Relaxed surfaces of LiBF4 (Cmcm)

Miller indices refer to the conventional cell with roughly a = 5.1 Å, b = 7.6 Å, c = 6.2 Å. A slab's termination, or an adsorbate's site, needn't be the most stable one. Unless it was free, the lattice is the bulk crystal's, which may come from another functional.

A (112) slab (10 B, 40 F and 10 Li atoms), relaxed in r2SCAN+rVV10:
60
Lattice="4.5449 0 0 -1.1722 10.3876 0 0 0 25.7382" pbc="T T F"
F 3.654 3.28 6.638
F 0.219 1.267 6.967
F -0.544 8.317 7.386
B -0.029 2.559 7.45
F 3.3 6.127 7.508
F 1.167 3.267 7.577
Li 2.568 4.429 7.835
Li -1.065 10.028 7.935
B -0.62 7.172 8.2
F 0.664 6.767 8.573
F 3.906 2.436 8.72
F 1.76 9.845 8.703
F 3.19 7.51 9.343
F 0.98 0.071 9.68
F 2.357 4.886 9.878
B 1.147 10.046 9.945
F 1.557 2.789 10.232
Li 1.65 6.863 10.25
Li -0.031 1.761 10.465
F 2.974 0.636 10.67
F 1.126 8.858 10.693
B 2.243 3.833 10.822
F 3.549 3.413 11.178
F 0.101 6.326 11.276
F 1.586 4.273 11.956
F 2.687 7.055 12.192
F 0.572 1.568 12.442
B -0.535 6.638 12.467
F 3.238 9.795 12.593
Li 0 3.528 12.869
Li 1.686 8.722 12.869
F 0.135 7.65 13.145
B 0.535 0.419 13.272
F -0.572 5.489 13.296
F 1.858 0.002 13.546
F 2.959 2.784 13.782
F 4.444 0.731 14.462
F 0.996 3.644 14.561
B 2.302 3.224 14.916
F 2.247 8.586 15.045
F 1.57 6.421 15.068
Li 0.031 5.296 15.273
Li 2.894 0.194 15.488
F 2.988 4.268 15.506
B 2.225 7.398 15.793
F 2.188 2.171 15.86
F 3.565 6.986 16.058
F 0.182 9.934 16.396
F 0.639 4.621 17.018
F 1.613 7.599 17.035
F 3.881 0.29 17.165
B -0.552 10.272 17.538
Li -0.107 7.416 17.803
Li 1.977 2.628 17.903
F 1.245 0.93 18.23
F 3.378 3.79 18.161
B 0.029 4.498 18.288
F -0.628 9.128 18.352
F -0.219 5.79 18.771
F 0.891 3.777 19.1

A (112) slab (10 B, 40 F and 10 Li atoms), relaxed in r2SCAN+rVV10:
60
Lattice="4.5449 0 0 -1.1722 10.3876 0 0 0 26.9797" pbc="T T F"
F 3.427 9.376 6.895
F 1.599 10.175 8.032
B 2.946 9.8 8.086
F 3.164 2.841 8.151
F 3.939 5.009 8.173
F 0.282 0.505 8.616
Li 1.93 1.402 8.576
Li 3.385 6.743 8.754
B 3.849 3.803 8.893
F 3.047 8.696 9.035
F 0.6 3.335 9.197
F 1.682 6.288 9.425
F 3.172 4.063 10.089
F -0.23 6.897 10.48
F 2.271 1.479 10.55
B 1.124 6.525 10.683
F 0.391 9.707 10.736
Li 1.615 3.397 10.951
Li 3.358 8.653 11.023
F 1.792 7.543 11.334
B 2.223 0.34 11.396
F 1.157 5.355 11.465
F 2.38 10.32 11.678
F 0.091 2.778 11.935
F 1.582 0.67 12.577
F 2.674 3.49 12.864
F -0.613 8.452 13.023
B 4.004 3.089 13.129
F 3.25 6.276 13.187
Li 0 0 13.49
Li 1.686 5.194 13.49
F 0.122 4.112 13.793
B -0.632 7.298 13.851
F 3.986 1.935 13.956
F 0.698 6.898 14.116
F 1.791 9.718 14.403
F 3.281 7.609 15.045
F 0.993 0.068 15.301
F 2.215 5.033 15.515
F 1.581 2.844 15.645
B 1.15 10.048 15.584
Li 0.014 1.735 15.957
Li 1.758 6.99 16.028
F 2.982 0.681 16.244
B 2.249 3.863 16.297
F 1.102 8.909 16.429
F 3.603 3.49 16.5
F 0.201 6.325 16.89
F 1.69 4.1 17.555
F 2.773 7.053 17.783
F 0.325 1.691 17.945
B -0.477 6.585 18.087
Li -0.012 3.644 18.226
Li 1.443 8.985 18.404
F 3.091 9.882 18.364
F -0.567 5.379 18.807
F 0.209 7.546 18.828
F 1.774 0.213 18.947
B 0.427 0.587 18.893
F -0.055 1.012 20.084

A (011) slab (10 B, 40 F and 10 Li atoms), relaxed in r2SCAN+rVV10:
60
Lattice="5.0974 0 0 0 9.6589 0 0 0 25.5242" pbc="T T F"
F 0 4.455 6.948
F 1.146 1.738 7.065
F 3.952 1.738 7.065
F 0 9.41 7.146
B 0 1.109 7.543
Li 2.549 2.673 7.938
Li 0 7.889 8.218
B 0 4.689 8.281
F 0 6.076 8.555
F 0 1.163 8.95
F 1.159 4.123 8.895
F 3.938 4.123 8.895
F 1.396 8.512 9.426
F 3.702 8.512 9.426
F 2.549 1.635 9.537
F 2.549 6.548 9.496
B 2.549 7.861 9.935
Li 2.549 4.788 10.266
Li 0 0.056 10.471
B 2.549 1.797 10.908
F 2.549 3.137 11.252
F 2.549 7.955 11.312
F 1.397 1.168 11.453
F 3.7 1.168 11.453
F 1.152 5.567 11.703
F 3.945 5.567 11.703
F 0 3.594 11.826
F 0 8.426 11.92
B 0 4.925 12.217
Li 0 1.897 12.762
Li 2.549 6.727 12.762
B 0 8.529 13.307
F 0 5.027 13.604
F 0 0.2 13.698
F 1.152 7.887 13.821
F 3.945 7.887 13.821
F 1.397 2.626 14.071
F 3.7 2.626 14.071
F 2.549 5.499 14.213
F 2.549 0.658 14.272
B 2.549 1.997 14.616
Li 0 3.739 15.053
Li 2.549 8.665 15.258
B 2.549 5.593 15.589
F 2.549 2.16 15.987
F 2.549 6.905 16.028
F 1.396 4.942 16.098
F 3.702 4.942 16.098
F 0 2.632 16.574
F 1.159 9.331 16.629
F 3.938 9.331 16.629
F 0 7.378 16.969
B 0 8.765 17.243
Li 0 5.564 17.306
Li 2.549 1.122 17.587
B 0 2.686 17.982
F 0 4.043 18.378
F 1.146 2.057 18.46
F 3.952 2.057 18.46
F 0 8.999 18.576

A (111) slab (16 B, 64 F and 16 Li atoms), relaxed in r2SCAN+rVV10:
96
Lattice="7.5702 0 0 -2.0249 8.8614 0 0 0 27.9089" pbc="T T F"
F 3.364 7.747 7.029
F 4.723 3.237 7.209
Li 4.953 8.485 7.76
F 7.093 1.472 7.985
F 2.613 3.699 7.973
F 5.537 6.479 8.009
F 1.384 8.217 8.048
B 2.653 7.694 8.224
B 3.924 3.298 8.294
F 2.605 6.383 8.727
F -0.193 3.607 8.757
Li 1.303 4.821 8.809
F 3.837 1.972 8.899
Li 2.416 0.638 9.028
B -0.114 2.268 9.077
F -0.023 6.199 9.111
B -1.264 6.785 9.111
F -1.121 8.215 9.063
F 3.387 8.484 9.16
F 4.425 4.156 9.288
F 1.192 1.963 9.465
F 6.604 1.979 10.185
F 5.617 6.466 10.304
Li 4.838 1.147 10.409
Li 3.798 5.5 10.439
F 2.017 4.528 10.69
F 3.082 0.099 10.76
F -0.074 4.797 11.546
F 3.193 7.009 11.516
F 0.973 0.369 11.618
F 4.192 2.579 11.56
B 1.218 4.401 11.854
B 0.241 8.833 11.918
F 5.722 0.28 12.145
Li -0.325 1.649 12.212
F 4.696 4.715 12.182
Li -1.344 6.07 12.228
F 1.214 3.046 12.268
F 0.232 7.472 12.3
B 3.706 7.781 12.548
B 4.72 3.354 12.576
F 2.801 0.755 12.922
F 6.027 2.983 12.859
F 1.756 5.182 12.864
F 5.006 7.411 12.859
F 3.931 3.205 13.746
F 2.9 7.632 13.704
Li 2.109 2.23 13.954
Li 1.105 6.626 13.955
F 0.314 1.224 14.205
F -0.717 5.651 14.163
F 5.778 1.445 15.05
F 1.458 3.674 15.045
F 0.412 8.101 14.987
F 4.757 5.872 15.05
B 6.064 5.502 15.333
B 7.078 1.075 15.361
F 2.981 1.384 15.608
F 2 5.81 15.641
Li 4.557 2.786 15.681
F 6.088 4.141 15.727
Li 3.539 7.207 15.697
F 5.062 8.576 15.764
B 2.973 0.023 15.991
B 1.996 4.455 16.055
F -0.978 6.277 16.349
F 2.241 8.487 16.291
F 0.021 1.847 16.393
F 3.288 4.059 16.363
F 0.132 8.757 17.149
F 1.197 4.328 17.219
Li -0.585 3.356 17.47
Li -1.624 7.709 17.5
F 5.167 2.39 17.604
F 4.18 6.877 17.724
F 2.022 6.893 18.444
F 6.359 4.7 18.62
F 7.397 0.372 18.749
F 4.335 0.641 18.846
B 4.478 2.071 18.798
F 3.236 2.657 18.798
B 3.328 6.588 18.831
Li 0.798 8.218 18.881
F -0.623 6.884 19.01
Li 1.911 4.035 19.1
F 0.609 2.473 19.182
F 3.406 5.249 19.152
B -0.711 5.558 19.615
B 0.561 1.162 19.685
F 1.83 0.639 19.861
F 5.247 2.377 19.9
F 0.601 5.157 19.936
F 3.691 7.384 19.924
Li 5.831 0.371 20.149
F 6.061 5.619 20.699
F -0.151 1.109 20.88

A (001) slab (8 B, 32 F and 8 Li atoms), relaxed in r2SCAN+rVV10 with the first 18 atoms held:
48
Lattice="4.5449 0 0 -1.1722 8.441 0 0 0 26.1682" pbc="T T F"
F 3.98 1.302 11.571
B 4.016 2.72 11.571
F 2.686 3.213 11.571
F 1.122 5.522 11.571
B 1.157 6.94 11.571
F -0.173 7.433 11.571
F 0.119 3.159 12.714
F 1.805 7.379 12.714
Li 0 0 13.084
Li 1.686 4.22 13.084
F 1.567 1.062 13.454
F 3.254 5.282 13.454
F 3.545 1.008 14.598
B 2.216 1.501 14.598
F 2.251 2.919 14.598
F 0.687 5.228 14.598
B -0.643 5.721 14.598
F -0.607 7.139 14.598
F 3.227 6.103 7.126
F 1.516 0.802 7.259
Li -1.107 8.058 7.368
F 0.418 5.043 8.23
F 2.298 2.716 8.27
F 3.488 0.746 8.402
B 2.189 1.346 8.38
B -0.727 5.798 8.37
F -0.396 7.097 8.884
F 2.94 5.194 9.244
F 1.52 1.026 9.551
Li 1.527 4.052 9.59
Li -1.139 8.419 10.194
F 0.099 3.149 10.406
F 1.823 7.391 10.438
F 3.236 5.271 15.73
F 1.587 1.071 15.763
Li 1.653 4.242 15.975
Li 0.16 0.168 16.578
F 0.166 3.194 16.617
F 2.119 7.468 16.925
F 0.911 5.565 17.284
B 4.043 2.874 17.788
F 2.743 3.474 17.766
B 1.241 6.864 17.798
F 3.933 1.505 17.898
F 0.096 7.618 17.938
Li 1.621 4.604 18.8
F 0.17 3.419 18.91
F 1.832 6.558 19.043
